Relaxed structures: BaHfP2O8

In BaHfP2O8, every Hf atom was replaced by Ti or Zr. Each began in the structure of BaHfP2O8, and the atoms and the lattice relaxed within its symmetry.

BaHfP2O8 (P-3m1), relaxed in BEEF-vdW (VASP):
{"group": "P-3m1", "cell": {"a": 5.302, "c": 7.637}, "sites": [["Ba", "1a", 0, 0, 0], ["Hf", "1b", 0, 0, 0.5], ["O", "2d", "1/3", "2/3", 0.0617], ["O", "6i", 0.1753, 0.3506, 0.3319], ["P", "2d", "1/3", "2/3", 0.2599]]}

BaHfP2O8 (P-3m1), relaxed in r2SCAN+D3(BJ) (our DFT code):
{"group": "P-3m1", "cell": {"a": 5.252, "c": 7.455}, "sites": [["Ba", "1a", 0, 0, 0], ["Hf", "1b", 0, 0, 0.5], ["O", "2d", "1/3", "2/3", 0.052], ["O", "6i", 0.1751, 0.3502, 0.3278], ["P", "2d", "1/3", "2/3", 0.2537]]}

BaTiP2O8 (P-3m1), relaxed in r2SCAN (our DFT code):
{"group": "P-3m1", "cell": {"a": 5.155, "c": 7.361}, "sites": [["Ba", "1a", 0, 0, 0], ["O", "2d", "1/3", "2/3", 0.0636], ["O", "6i", 0.1714, 0.3427, 0.3404], ["P", "2d", "1/3", "2/3", 0.2683], ["Ti", "1b", 0, 0, 0.5]]}

BaTiP2O8 (P-3m1), relaxed in BEEF-vdW (VASP):
{"group": "P-3m1", "cell": {"a": 5.203, "c": 7.492}, "sites": [["Ba", "1a", 0, 0, 0], ["O", "2d", "1/3", "2/3", 0.0681], ["O", "6i", 0.1717, 0.3435, 0.3413], ["P", "2d", "1/3", "2/3", 0.2706], ["Ti", "1b", 0, 0, 0.5]]}

BaTiP2O8 (P-3m1), relaxed in r2SCAN+D3(BJ) (our DFT code):
{"group": "P-3m1", "cell": {"a": 5.144, "c": 7.294}, "sites": [["Ba", "1a", 0, 0, 0], ["O", "2d", "1/3", "2/3", 0.0595], ["O", "6i", 0.1713, 0.3426, 0.3391], ["P", "2d", "1/3", "2/3", 0.266], ["Ti", "1b", 0, 0, 0.5]]}
